Relaxed crystal structures

Ti5MoSn2 (P-4m2), relaxed in PBEsol:
{"group": "P-4m2", "cell": {"a": 5.149, "c": 5.138}, "sites": [["Mo", "1a", 0, 0, 0], ["Ti", "1d", 0, 0, 0.5], ["Ti", "4k", 0.2494, 0.5, 0.2389], ["Sn", "2g", 0, 0.5, 0.7442]]}

ZrTi5Sb2 (P-4m2), relaxed in PBEsol:
{"group": "P-4m2", "cell": {"a": 5.243, "c": 5.188}, "sites": [["Zr", "1a", 0, 0, 0], ["Ti", "1d", 0, 0, 0.5], ["Ti", "4k", 0.2543, 0.5, 0.2466], ["Sb", "2g", 0, 0.5, 0.7417]]}

Ti5NiSn2 (I4/mcm), relaxed in PBEsol:
{"group": "I4/mcm", "cell": {"a": 10.547, "c": 4.855}, "sites": [["Ti", "4b", 0, 0.5, 0.25], ["Ti", "16k", 0.0709, 0.202, 0], ["Ni", "4a", 0, 0, 0.25], ["Sn", "8h", 0.1652, 0.6652, 0]]}

Ti5CuSn2 (I4/mcm), relaxed in PBEsol:
{"group": "I4/mcm", "cell": {"a": 10.534, "c": 4.901}, "sites": [["Ti", "4b", 0, 0.5, 0.25], ["Ti", "16k", 0.0721, 0.2095, 0], ["Cu", "4a", 0, 0, 0.25], ["Sn", "8h", 0.1657, 0.6657, 0]]}

Ti5NiSb2 (I4/mcm), relaxed in PBEsol:
{"group": "I4/mcm", "cell": {"a": 10.367, "c": 4.965}, "sites": [["Ti", "4b", 0, 0.5, 0.25], ["Ti", "16k", 0.072, 0.2064, 0], ["Ni", "4a", 0, 0, 0.25], ["Sb", "8h", 0.1645, 0.6645, 0]]}
